Relaxed structures: I4/m Nb4N5(100) on P63/mmc AuSn(10-11)

2 cells of Nb4N5(100) on 2 of AuSn(10-11), with [001] along [1-210]; the film is strained by +1.4% and −2.0% in the plane and +0.6% along its normal. The learned potential PET-MAD placed the film on the substrate, for up to three pairs of terminations. DFT then relaxed up to 6 Å on each side of the interface, with the rest of the substrate held and the rest of the film rigid, and the same atoms of each slab alone.

The interface (16 Au, 40 N, 32 Nb and 16 Sn atoms), relaxed in r2SCAN+rVV10:
104
Lattice="4.3343 0 0 0 13.4592 0 0 0 38.4" pbc="T T F"
Sn 2.171 1.294 6.6
Sn 0.004 8.024 6.6
Au 0.009 3.176 6.907
Au 2.176 9.905 6.907
Sn 2.177 4.809 6.978
Sn 0.009 11.538 6.978
Au 0.001 0.571 8.325
Au 2.168 7.3 8.325
Sn 0.003 3.061 9.705
Sn 2.17 9.79 9.705
Au 2.168 4.897 9.888
Au 0.001 11.627 9.888
Sn 2.17 0.035 10.099
Sn 0.002 6.765 10.099
Au 2.167 2.542 11.473
Au 0 9.272 11.473
Sn 2.287 5.079 12.79
Sn 4.216 11.808 12.79
Au 2.133 0.193 13.015
Au 0.035 6.922 13.015
Sn 0.008 2.035 13.236
Sn 2.16 8.765 13.236
Au 0.25 4.584 14.596
Au 1.92 11.314 14.596
Sn 2.631 0.361 15.88
Sn 3.874 7.09 15.88
Au 0.48 2.144 16.056
Au 1.691 8.873 16.056
Sn 2.537 3.928 16.379
Sn 3.968 10.657 16.378
Au 1.603 6.248 17.483
Au 0.567 12.977 17.483
N 3.17 1.835 18.842
N 3.335 8.564 18.842
Nb 1.056 1.895 18.934
Nb 1.115 8.624 18.935
N 1.017 3.774 19.513
N 1.154 10.504 19.513
Nb 3.196 3.809 19.679
Nb 3.309 10.539 19.679
Nb 1.083 5.691 20.231
N 3.277 5.885 20.245
Nb 1.087 12.421 20.231
N 3.229 12.614 20.245
N 1.05 1.072 20.865
Nb 3.213 1.204 20.86
N 1.121 7.802 20.865
Nb 3.292 7.934 20.86
N 3.227 3.133 21.587
N 3.279 9.863 21.586
N 1.082 5.168 22.222
N 1.088 11.898 22.222
Nb 3.255 5.096 22.309
Nb 3.249 11.826 22.309
N 3.244 0.404 22.938
N 3.262 7.133 22.938
Nb 1.076 0.475 23.072
Nb 1.096 7.204 23.072
Nb 3.246 2.442 23.566
Nb 3.258 9.172 23.566
N 1.078 2.515 23.692
N 1.094 9.245 23.692
Nb 1.086 4.583 24.269
Nb 1.086 11.312 24.269
N 3.252 4.481 24.402
N 3.252 11.211 24.402
N 1.086 6.521 25.021
N 1.086 13.251 25.021
N 3.253 1.837 25.639
N 3.253 8.567 25.639
Nb 1.088 1.73 25.767
Nb 1.088 8.46 25.767
N 1.086 3.81 26.345
N 1.086 10.54 26.345
Nb 3.249 3.835 26.516
Nb 3.249 10.564 26.516
Nb 1.088 5.839 27.014
N 3.255 5.902 27.016
Nb 1.088 12.568 27.014
N 3.255 12.632 27.016
Nb 3.253 1.157 27.679
Nb 3.253 7.886 27.679
N 1.083 1.112 27.83
N 1.083 7.841 27.83
N 3.25 3.15 28.496
N 3.25 9.88 28.496
Nb 3.252 5.191 29.127
Nb 3.252 11.92 29.127
N 1.085 5.221 29.17
N 1.085 11.951 29.17
N 3.249 0.487 29.807
N 3.249 7.217 29.807
Nb 1.081 0.533 30.156
Nb 1.081 7.263 30.156
Nb 3.25 2.538 30.305
Nb 3.25 9.268 30.305
N 1.088 2.502 30.717
N 1.088 9.231 30.717
Nb 1.086 4.547 31.04
Nb 1.086 11.277 31.04
N 3.254 4.414 31.153
N 3.254 11.143 31.153
N 1.084 6.368 31.75
N 1.084 13.097 31.75

The strained slab of I4/m Nb4N5(100) alone (40 N and 32 Nb atoms), relaxed in r2SCAN+rVV10:
72
Lattice="4.3343 0 0 0 13.4592 0 0 0 26.88" pbc="T T F"
N 3.251 1.851 6.915
N 3.251 8.58 6.915
Nb 1.084 1.925 7.208
Nb 1.084 8.654 7.208
N 1.084 3.859 7.497
N 1.084 10.588 7.497
Nb 3.251 3.764 7.917
Nb 3.251 10.493 7.917
N 3.251 5.832 8.296
N 3.252 12.561 8.296
Nb 1.084 5.691 8.525
Nb 1.084 12.421 8.525
N 1.084 1.125 9.047
Nb 3.251 1.071 8.974
Nb 3.251 7.801 8.974
N 1.084 7.855 9.047
N 3.251 3.109 9.763
N 3.251 9.838 9.763
N 1.083 5.157 10.407
N 1.083 11.887 10.407
Nb 3.25 5.118 10.495
Nb 3.25 11.848 10.494
N 3.252 0.405 11.096
N 3.252 7.134 11.096
Nb 1.084 0.502 11.235
Nb 1.084 7.232 11.235
Nb 3.25 2.438 11.714
Nb 3.25 9.168 11.714
N 1.084 2.519 11.88
N 1.084 9.249 11.88
Nb 1.085 4.583 12.435
Nb 1.085 11.312 12.435
N 3.25 4.481 12.569
N 3.25 11.21 12.569
N 1.084 6.521 13.187
N 1.084 13.25 13.187
N 3.251 1.837 13.805
N 3.251 8.567 13.805
Nb 1.086 1.73 13.934
Nb 1.086 8.46 13.934
N 1.084 3.81 14.512
N 1.084 10.54 14.512
Nb 3.248 3.834 14.682
Nb 3.248 10.564 14.682
Nb 1.086 5.838 15.18
N 3.253 5.902 15.183
Nb 1.086 12.568 15.18
N 3.253 12.631 15.183
Nb 3.251 1.156 15.845
Nb 3.251 7.886 15.845
N 1.082 1.111 15.996
N 1.082 7.841 15.996
N 3.248 3.15 16.663
N 3.248 9.88 16.663
N 1.083 5.221 17.337
Nb 3.25 5.19 17.294
Nb 3.25 11.92 17.294
N 1.083 11.95 17.337
N 3.247 0.487 17.974
N 3.247 7.216 17.974
Nb 1.079 0.533 18.322
Nb 1.079 7.263 18.322
Nb 3.248 2.538 18.471
Nb 3.248 9.267 18.471
N 1.086 2.502 18.883
N 1.086 9.231 18.883
Nb 1.084 4.547 19.206
Nb 1.084 11.277 19.206
N 3.252 4.413 19.319
N 3.252 11.143 19.319
N 1.082 6.367 19.917
N 1.082 13.097 19.917

The interface (16 Au, 40 N, 32 Nb and 16 Sn atoms), relaxed in r2SCAN+rVV10:
104
Lattice="4.3343 0 0 0 13.4592 0 0 0 40.32" pbc="T T F"
Au 4.332 5.425 7.425
Au 2.165 12.155 7.425
Sn 2.167 1.193 8.219
Sn 0 7.922 8.219
Au 0 2.871 8.533
Au 2.168 9.601 8.533
Sn 2.166 4.655 8.869
Sn 4.333 11.385 8.869
Au 4.33 0.54 10.121
Au 2.163 7.27 10.121
Sn 0.001 3.048 11.449
Sn 2.168 9.777 11.449
Au 2.167 4.888 11.667
Au 0 11.618 11.667
Sn 2.166 0.018 11.899
Sn 4.333 6.747 11.899
Au 2.167 2.542 13.223
Au 0 9.272 13.223
Sn 2.304 5.101 14.517
Sn 4.2 11.83 14.517
Au 2.12 0.211 14.78
Au 0.05 6.939 14.779
Sn 4.321 2.1 15.012
Sn 2.182 8.828 15.012
Au 0.285 4.599 16.36
Au 1.887 11.329 16.358
Sn 2.627 0.511 17.477
Sn 3.884 7.244 17.478
Au 0.507 2.179 17.908
Au 1.669 8.911 17.909
Sn 2.583 3.946 18.192
Sn 3.926 10.676 18.191
N 1.094 5.984 19.975
N 1.089 12.715 19.975
Nb 3.263 6.043 20.082
Nb 3.255 12.773 20.082
N 3.223 1.238 20.67
Nb 1.075 1.263 20.711
Nb 1.109 7.992 20.709
N 3.295 7.967 20.67
Nb 3.248 3.158 21.31
N 1.067 3.321 21.348
Nb 3.269 9.888 21.309
N 1.116 10.05 21.348
N 3.26 5.255 22.034
Nb 1.088 5.419 22.022
N 3.256 11.985 22.033
Nb 1.095 12.149 22.022
N 1.079 0.606 22.687
N 1.105 7.336 22.687
N 3.244 2.655 23.327
N 3.273 9.384 23.327
Nb 1.075 2.532 23.426
Nb 1.108 9.261 23.425
N 1.094 4.587 24.063
N 1.092 11.317 24.063
Nb 3.262 4.662 24.201
Nb 3.257 11.392 24.201
Nb 1.094 6.647 24.679
Nb 1.089 13.376 24.679
N 3.264 6.71 24.815
N 3.254 13.44 24.815
Nb 3.26 2.046 25.394
Nb 3.26 8.776 25.394
N 1.091 1.945 25.528
N 1.091 8.674 25.528
N 3.26 3.985 26.146
N 3.26 10.714 26.146
N 1.092 6.03 26.764
N 1.092 12.76 26.764
Nb 3.261 5.923 26.893
Nb 3.261 12.653 26.893
N 3.259 1.274 27.471
N 3.259 8.003 27.471
Nb 1.089 1.298 27.642
Nb 1.089 8.028 27.642
Nb 3.262 3.302 28.14
N 1.094 3.366 28.142
Nb 3.262 10.032 28.14
N 1.094 10.095 28.142
Nb 1.093 5.35 28.804
Nb 1.093 12.079 28.804
N 3.257 5.305 28.956
N 3.257 12.034 28.956
N 1.089 0.614 29.622
N 1.089 7.343 29.622
Nb 1.091 2.654 30.253
N 3.258 2.684 30.296
Nb 1.091 9.384 30.253
N 3.258 9.414 30.296
N 1.088 4.68 30.933
N 1.088 11.41 30.933
Nb 3.255 4.726 31.281
Nb 3.255 11.456 31.281
Nb 1.089 0.002 31.431
Nb 1.089 6.731 31.431
N 3.261 6.695 31.842
N 3.261 13.425 31.842
Nb 3.259 2.011 32.166
Nb 3.259 8.741 32.166
N 1.093 1.877 32.278
N 1.093 8.607 32.278
N 3.257 3.831 32.876
N 3.257 10.561 32.876

The interface (16 Au, 40 N, 32 Nb and 16 Sn atoms), relaxed in r2SCAN+rVV10:
104
Lattice="4.3343 0 0 0 13.4592 0 0 0 40.32" pbc="T T F"
Au 4.332 5.425 7.34
Au 2.165 12.155 7.34
Sn 2.167 1.193 8.134
Sn 0 7.922 8.134
Au 0 2.871 8.449
Au 2.168 9.601 8.449
Sn 2.166 4.655 8.784
Sn 4.333 11.385 8.784
Au 4.33 0.54 10.037
Au 2.163 7.27 10.037
Sn 0.001 3.048 11.365
Sn 2.168 9.777 11.365
Au 2.167 4.888 11.582
Au 0 11.618 11.582
Sn 2.166 0.018 11.815
Sn 4.333 6.747 11.815
Au 2.167 2.542 13.138
Au 0 9.272 13.138
Sn 2.335 5.12 14.447
Sn 4.169 11.85 14.446
Au 2.087 0.245 14.742
Au 0.083 6.975 14.741
Sn 4.3 2.085 14.899
Sn 2.203 8.814 14.899
Au 0.267 4.577 16.215
Au 1.905 11.306 16.214
Sn 2.572 0.478 17.486
Sn 3.936 7.209 17.486
Au 0.42 2.114 17.792
Au 1.754 8.845 17.793
Sn 2.459 3.966 17.92
Sn 4.048 10.695 17.918
N 1.057 5.734 20.018
N 1.121 12.464 20.018
Nb 3.412 5.734 20.051
Nb 3.1 12.463 20.051
N 3.249 0.911 20.628
N 3.264 7.641 20.627
Nb 1.004 1.167 20.683
Nb 1.174 7.896 20.683
N 1.129 3.031 21.256
N 1.05 9.761 21.256
Nb 1.121 4.803 21.997
N 3.293 5.048 21.961
Nb 1.057 11.531 21.997
N 3.22 11.778 21.961
N 1.058 0.293 22.617
N 1.12 7.023 22.617
Nb 3.243 0.404 22.757
Nb 3.269 7.134 22.757
Nb 1.085 2.341 23.295
Nb 1.094 9.071 23.295
N 3.256 2.389 23.467
N 3.257 9.118 23.467
N 1.109 4.376 24.138
Nb 3.265 4.48 24.063
N 1.069 11.106 24.138
Nb 3.246 11.21 24.063
N 3.267 6.415 24.781
N 3.246 13.145 24.781
N 1.089 1.714 25.393
N 1.089 8.444 25.393
Nb 3.258 1.607 25.521
Nb 3.258 8.337 25.521
N 3.256 3.688 26.099
N 3.256 10.417 26.099
Nb 1.086 3.712 26.27
Nb 1.086 10.442 26.27
Nb 3.257 5.723 26.738
Nb 3.257 12.453 26.738
N 1.091 5.747 26.906
N 1.091 12.477 26.906
Nb 1.09 1.095 27.476
Nb 1.09 7.825 27.476
N 3.255 0.994 27.61
N 3.255 7.723 27.61
N 1.084 3.029 28.209
N 1.084 9.759 28.209
N 3.255 5.072 28.912
N 3.255 11.801 28.912
Nb 1.089 4.959 28.969
Nb 1.089 11.689 28.969
N 1.088 0.318 29.527
N 1.088 7.048 29.527
Nb 3.256 0.376 29.64
Nb 3.256 7.105 29.64
Nb 1.087 2.331 30.218
Nb 1.087 9.06 30.218
N 3.253 2.441 30.326
N 3.253 9.171 30.326
N 1.089 4.433 31.056
Nb 3.256 4.618 31.077
N 1.089 11.163 31.056
Nb 3.256 11.347 31.077
N 3.253 6.458 31.694
N 3.253 13.187 31.694
Nb 3.255 1.666 32.185
Nb 3.255 8.395 32.185
N 1.087 1.754 32.386
N 1.087 8.483 32.386
Nb 1.086 3.656 32.853
Nb 1.086 10.385 32.853
N 3.26 3.691 33.069
N 3.26 10.42 33.069

The strained slab of I4/m Nb4N5(100) alone (40 N and 32 Nb atoms), relaxed in r2SCAN+rVV10:
72
Lattice="4.3343 0 0 0 13.4592 0 0 0 26.88" pbc="T T F"
N 1.094 5.899 6.805
N 1.094 12.629 6.805
Nb 3.261 5.933 7.06
Nb 3.261 12.662 7.06
N 3.261 1.125 7.544
N 3.261 7.854 7.544
Nb 1.094 1.151 7.711
Nb 1.094 7.881 7.711
N 1.094 3.117 8.196
N 1.094 9.847 8.196
Nb 1.093 4.895 8.918
N 3.261 5.233 8.872
Nb 1.093 11.625 8.918
N 3.261 11.963 8.872
N 1.094 0.411 9.622
N 1.094 7.141 9.622
Nb 3.261 0.57 9.728
Nb 3.261 7.3 9.728
Nb 1.094 2.511 10.238
Nb 1.094 9.241 10.238
N 3.261 2.541 10.416
N 3.261 9.271 10.416
Nb 3.261 4.613 10.981
Nb 3.261 11.343 10.981
N 1.093 4.533 11.078
N 1.093 11.263 11.078
N 3.261 6.568 11.724
N 3.261 13.298 11.724
N 1.094 1.874 12.332
N 1.094 8.604 12.332
Nb 3.263 1.767 12.46
Nb 3.263 8.497 12.46
N 3.261 3.847 13.038
N 3.261 10.577 13.038
Nb 1.09 3.872 13.209
Nb 1.09 10.601 13.209
Nb 3.262 5.883 13.676
Nb 3.262 12.613 13.676
N 1.096 5.907 13.844
N 1.096 12.637 13.844
Nb 1.094 1.255 14.415
Nb 1.094 7.985 14.415
N 3.26 1.153 14.549
N 3.26 7.883 14.549
N 1.089 3.189 15.148
N 1.089 9.919 15.148
Nb 1.093 5.119 15.908
N 3.26 5.232 15.85
Nb 1.093 11.848 15.908
N 3.26 11.961 15.85
N 1.093 0.478 16.466
N 1.093 7.208 16.466
Nb 3.26 0.536 16.579
Nb 3.26 7.265 16.579
Nb 1.091 2.49 17.157
Nb 1.091 9.22 17.157
N 3.258 2.601 17.265
N 3.258 9.331 17.265
N 1.093 4.593 17.995
Nb 3.26 4.778 18.015
N 1.093 11.323 17.995
Nb 3.26 11.507 18.015
N 3.258 6.618 18.632
N 3.258 13.347 18.632
Nb 3.259 1.826 19.124
Nb 3.259 8.555 19.124
N 1.091 1.914 19.325
N 1.091 8.643 19.325
Nb 1.091 3.816 19.792
Nb 1.091 10.545 19.792
N 3.264 3.85 20.008
N 3.264 10.58 20.008
